Computed properties of Pt6Ag2Zn (Fmmm)

Pt6Ag2Zn was built from Au6Cu2Zn (Fmmm; itself a constructed crystal) by replacing Au by Pt, then replacing Cu by Ag.

r2SCAN: meta-GGA DFT (our DFT code), gave the structure
HSE06: hybrid DFT (our DFT code), relaxed for itself
PBEsol: plane-wave DFT (our DFT code), relaxed for itself
r2SCAN+SOC: meta-GGA DFT (our DFT code), at the r2SCAN geometry

Computing times, on virtual CPUs of a shared AMD EPYC server
Method | k-points | One run
r2SCAN (our DFT code) | 9×9×9 | 2.1 min on 1 CPU
r2SCAN (VASP) | 9×9×9 | not given
PBEsol (our DFT code) | 9×9×9 | 76 s on 1 CPU
v2-sregTM (VASP) | 9×9×9 | not given
r2SCAN+SOC (our DFT code) | 9×9×9 | 96 s on 4 CPUs
HSE06 (our DFT code) | 9×9×9 | 71 s on 16 CPUs
HISS (our DFT code) | 9×9×9 | 68 s on 16 CPUs
One run is the wall time to compute the 9-atom cell from scratch, at fixed geometry with those k-points, plus any analysis of its bands, orbitals and charges, which differs between methods.

HSE06 tends to make a metal's bands too wide and its moments too large, so a GGA is often nearer to measurement. The density of states is a broadened average over interpolated bands, and can be 20% or more from the value at the Fermi level itself. The k-mesh alone can make changes of about 3% in the density of states, so its trend here is hardly resolved.

data_Pt6Ag2Zn
_symmetry_space_group_name_H-M 'Fmmm'
_symmetry_Int_Tables_number 69
_cell_length_a 3.906
_cell_length_b 11.774
_cell_length_c 12.077
_cell_angle_alpha 90
_cell_angle_beta 90
_cell_angle_gamma 90
loop_
_atom_site_label
_atom_site_fract_x
_atom_site_fract_y
_atom_site_fract_z
Ag1 0 0.3346 0
Zn1 0 0 0
Pt1 0 0 0.3356
Pt2 0 0.1645 0.1686

Property | r2SCAN | HSE06 | PBEsol | r2SCAN+SOC
Formation energy (eV/atom) | −0.115 | −0.151 | −0.092 | n/a
Volume per atom (Å³) | 15.43 | 15.43 | 15.12 | n/a
Density of states within 0.4 eV of E_F (states/eV per atom) | 0.83 | 0.58 | 0.89 | 0.76

It has no band gap in r2SCAN, and the states at the Fermi level are mainly Pt d. It has none in HSE06 or HISS either.

At 0 K, the machine-learned potential MACE-MPA-0 finds no imaginary vibration in a supercell of 72 atoms.